Relaxed structures: RbAgC2

In RbAgC2, every C atom was replaced by Si or Ge. Each began in the structure of RbAgC2, and the atoms and the lattice relaxed within its symmetry.

RbAgC2 (P4/mmm), relaxed in r2SCAN+D3(BJ) (our DFT code):
{"group": "P4/mmm", "cell": {"a": 4.447, "c": 5.285}, "sites": [["Ag", "1d", 0.5, 0.5, 0.5], ["C", "2h", 0.5, 0.5, 0.1173], ["Rb", "1a", 0, 0, 0]]}

RbAgSi2 (P4/mmm), relaxed in PBEsol (our DFT code):
{"group": "P4/mmm", "cell": {"a": 5.14, "c": 6.801}, "sites": [["Ag", "1d", 0.5, 0.5, 0.5], ["Rb", "1a", 0, 0, 0], ["Si", "2h", 0.5, 0.5, 0.1529]]}

RbAgSi2 (P4/mmm), relaxed in AM05 (VASP):
{"group": "P4/mmm", "cell": {"a": 5.249, "c": 6.818}, "sites": [["Ag", "1d", 0.5, 0.5, 0.5], ["Rb", "1a", 0, 0, 0], ["Si", "2h", 0.5, 0.5, 0.1527]]}

RbAgSi2 (P4/mmm), relaxed in r2SCAN+D3(BJ) (our DFT code):
{"group": "P4/mmm", "cell": {"a": 5.138, "c": 6.817}, "sites": [["Ag", "1d", 0.5, 0.5, 0.5], ["Rb", "1a", 0, 0, 0], ["Si", "2h", 0.5, 0.5, 0.1518]]}

RbAgGe2 (P4/mmm), unstable to distortion according to a learned potential, relaxed in r2SCAN (our DFT code):
{"group": "P4/mmm", "cell": {"a": 5.255, "c": 7.017}, "sites": [["Ag", "1d", 0.5, 0.5, 0.5], ["Ge", "2h", 0.5, 0.5, 0.1532], ["Rb", "1a", 0, 0, 0]]}

RbAgGe2 (P4/mmm), unstable to distortion according to a learned potential, relaxed in PBEsol (our DFT code):
{"group": "P4/mmm", "cell": {"a": 5.194, "c": 6.983}, "sites": [["Ag", "1d", 0.5, 0.5, 0.5], ["Ge", "2h", 0.5, 0.5, 0.1547], ["Rb", "1a", 0, 0, 0]]}

RbAgGe2 (P4/mmm), unstable to distortion according to a learned potential, relaxed in AM05 (VASP):
{"group": "P4/mmm", "cell": {"a": 5.301, "c": 6.993}, "sites": [["Ag", "1d", 0.5, 0.5, 0.5], ["Ge", "2h", 0.5, 0.5, 0.1543], ["Rb", "1a", 0, 0, 0]]}
